Relaxed crystal structures

K2NaMoO3F3 (P42nm), relaxed in r2SCAN:
{"group": "P4_2nm", "cell": {"a": 5.881, "c": 8.522}, "sites": [["K", "4b", 0, 0.5, 0], ["Na", "2a", 0, 0, 0.2425], ["Mo", "2a", 0, 0, 0.7606], ["O", "2a", 0, 0, 0.9652], ["O", "4c", 0.2128, 0.2128, 0.7191], ["F", "2a", 0, 0, 0.5024], ["F", "4c", 0.2625, 0.2625, 0.2406]]}

Sr2PdO2F2 (I4/mmm), relaxed in r2SCAN:
{"group": "I4/mmm", "cell": {"a": 4.057, "c": 12.714}, "sites": [["Sr", "4e", 0, 0, 0.3632], ["Pd", "2a", 0, 0, 0], ["O", "4c", 0, 0.5, 0], ["F", "4d", 0, 0.5, 0.25]]}

Ba2PdO2F2 (I4/mmm), relaxed in r2SCAN:
{"group": "I4/mmm", "cell": {"a": 4.158, "c": 14.027}, "sites": [["Ba", "4e", 0, 0, 0.3653], ["Pd", "2a", 0, 0, 0], ["O", "4c", 0, 0.5, 0], ["F", "4d", 0, 0.5, 0.25]]}

TlOF (P4/nmm), relaxed in r2SCAN:
{"group": "P4/nmm", "origin": 1, "cell": {"a": 3.88, "c": 5.419}, "sites": [["Tl", "2c", 0, 0.5, 0.2123], ["O", "2a", 0, 0, 0], ["F", "2b", 0, 0, 0.5]]}

CsTlOF2 (P4/mmm), relaxed in r2SCAN:
{"group": "P4/mmm", "cell": {"a": 4.73, "c": 4.068}, "sites": [["Cs", "1d", 0.5, 0.5, 0.5], ["Tl", "1a", 0, 0, 0], ["O", "1b", 0, 0, 0.5], ["F", "2f", 0, 0.5, 0]]}

Pd2OF2 (I41/amd), relaxed in r2SCAN:
{"group": "I4_1/amd", "origin": 2, "cell": {"a": 6.006, "c": 10.413}, "sites": [["Pd", "8c", 0, 0, 0], ["O", "4a", 0, 0.75, 0.125], ["F", "8e", 0, 0.25, 0.1309]]}

NaCdOF (P4/nmm), relaxed in r2SCAN:
{"group": "P4/nmm", "origin": 1, "cell": {"a": 3.263, "c": 9.536}, "sites": [["Cd", "2c", 0, 0.5, 0.1232], ["F", "2c", 0, 0.5, 0.3813], ["Na", "2c", 0, 0.5, 0.6231], ["O", "2c", 0, 0.5, 0.8724]]}

NaCdOF (P4/mmm), relaxed in r2SCAN:
{"group": "P4/mmm", "cell": {"a": 3.284, "c": 23.52}, "sites": [["Cd", "1a", 0, 0, 0], ["O", "2g", 0, 0, 0.1013], ["Cd", "2g", 0, 0, 0.2019], ["F", "2g", 0, 0, 0.3059], ["Na", "2g", 0, 0, 0.4029], ["F", "1b", 0, 0, 0.5], ["O", "1c", 0.5, 0.5, 0], ["Cd", "2h", 0.5, 0.5, 0.1016], ["O", "2h", 0.5, 0.5, 0.2034], ["Na", "2h", 0.5, 0.5, 0.3044], ["F", "2h", 0.5, 0.5, 0.4025], ["Na", "1d", 0.5, 0.5, 0.5]]}

Na2AgCd2O2F3 (I4mm), relaxed in r2SCAN:
{"group": "I4mm", "cell": {"a": 3.3, "c": 24.165}, "sites": [["Cd", "2a", 0, 0, 0], ["O", "2a", 0, 0, 0.0979], ["Ag", "2a", 0, 0, 0.1969], ["F", "2a", 0, 0, 0.3083], ["Na", "2a", 0, 0, 0.4006], ["O", "2a", 0, 0, 0.5013], ["Cd", "2a", 0, 0, 0.5988], ["F", "2a", 0, 0, 0.7113], ["Na", "2a", 0, 0, 0.8038], ["F", "2a", 0, 0, 0.9022]]}

Na2AgCd2O2F3 (P4/nmm), relaxed in r2SCAN:
{"group": "P4/nmm", "origin": 1, "cell": {"a": 3.327, "c": 23.894}, "sites": [["Cd", "2c", 0, 0.5, 0.0496], ["O", "2c", 0, 0.5, 0.1486], ["Na", "2c", 0, 0.5, 0.2483], ["F", "2c", 0, 0.5, 0.3497], ["Na", "2c", 0, 0.5, 0.4504], ["F", "2c", 0, 0.5, 0.5459], ["Ag", "2c", 0, 0.5, 0.6492], ["F", "2c", 0, 0.5, 0.7526], ["Cd", "2c", 0, 0.5, 0.8534], ["O", "2c", 0, 0.5, 0.9511]]}

Na3AgCdOF4 (P4mm), relaxed in r2SCAN:
{"group": "P4mm", "cell": {"a": 3.301, "c": 23.739}, "sites": [["Cd", "1a", 0, 0, 0], ["O", "1a", 0, 0, 0.0998], ["Ag", "1a", 0, 0, 0.2102], ["F", "1a", 0, 0, 0.3218], ["Na", "1a", 0, 0, 0.4166], ["F", "1a", 0, 0, 0.5134], ["Na", "1a", 0, 0, 0.6089], ["F", "1a", 0, 0, 0.7057], ["Na", "1a", 0, 0, 0.8013], ["F", "1a", 0, 0, 0.8978], ["O", "1b", 0.5, 0.5, -0.0017], ["Cd", "1b", 0.5, 0.5, 0.098], ["F", "1b", 0.5, 0.5, 0.1972], ["Ag", "1b", 0.5, 0.5, 0.3063], ["F", "1b", 0.5, 0.5, 0.4169], ["Na", "1b", 0.5, 0.5, 0.5126], ["F", "1b", 0.5, 0.5, 0.6095], ["Na", "1b", 0.5, 0.5, 0.7052], ["F", "1b", 0.5, 0.5, 0.8022], ["Na", "1b", 0.5, 0.5, 0.8985]]}

K2Na3Cd5O5F5 (P4mm), relaxed in r2SCAN:
{"group": "P4mm", "cell": {"a": 3.386, "c": 24.07}, "sites": [["Cd", "1a", 0, 0, 0], ["O", "1a", 0, 0, 0.0956], ["Cd", "1a", 0, 0, 0.1913], ["O", "1a", 0, 0, 0.2874], ["Cd", "1a", 0, 0, 0.3828], ["F", "1a", 0, 0, 0.4875], ["K", "1a", 0, 0, 0.6052], ["F", "1a", 0, 0, 0.7134], ["Na", "1a", 0, 0, 0.8067], ["F", "1a", 0, 0, 0.9008], ["O", "1b", 0.5, 0.5, -0.0013], ["Cd", "1b", 0.5, 0.5, 0.095], ["O", "1b", 0.5, 0.5, 0.1914], ["Cd", "1b", 0.5, 0.5, 0.2874], ["O", "1b", 0.5, 0.5, 0.3839], ["K", "1b", 0.5, 0.5, 0.4943], ["F", "1b", 0.5, 0.5, 0.6151], ["Na", "1b", 0.5, 0.5, 0.7125], ["F", "1b", 0.5, 0.5, 0.8073], ["Na", "1b", 0.5, 0.5, 0.9018]]}

K2Na3Cd5O5F5 (Pmm2), relaxed in r2SCAN:
{"group": "Pmm2", "cell": {"a": 4.748, "b": 3.366, "c": 17.267}, "sites": [["Cd", "1a", 0, 0, 0], ["O", "1c", 0.5, 0, -0.003], ["Cd", "1d", 0.5, 0.5, 0.0891], ["O", "1b", 0, 0.5, 0.0902], ["Cd", "1a", 0, 0, 0.1863], ["O", "1c", 0.5, 0, 0.1865], ["Cd", "1d", 0.5, 0.5, 0.2837], ["O", "1b", 0, 0.5, 0.2822], ["Cd", "1a", 0, 0, 0.3727], ["O", "1c", 0.5, 0, 0.3762], ["Na", "1d", 0.5, 0.5, 0.4712], ["F", "1b", 0, 0.5, 0.4728], ["K", "1a", 0, 0, 0.5876], ["F", "1c", 0.5, 0, 0.571], ["K", "1d", 0.5, 0.5, 0.6939], ["F", "1b", 0, 0.5, 0.7107], ["Na", "1a", 0, 0, 0.8051], ["F", "1c", 0.5, 0, 0.8066], ["Na", "1d", 0.5, 0.5, 0.9006], ["F", "1b", 0, 0.5, 0.8975]]}
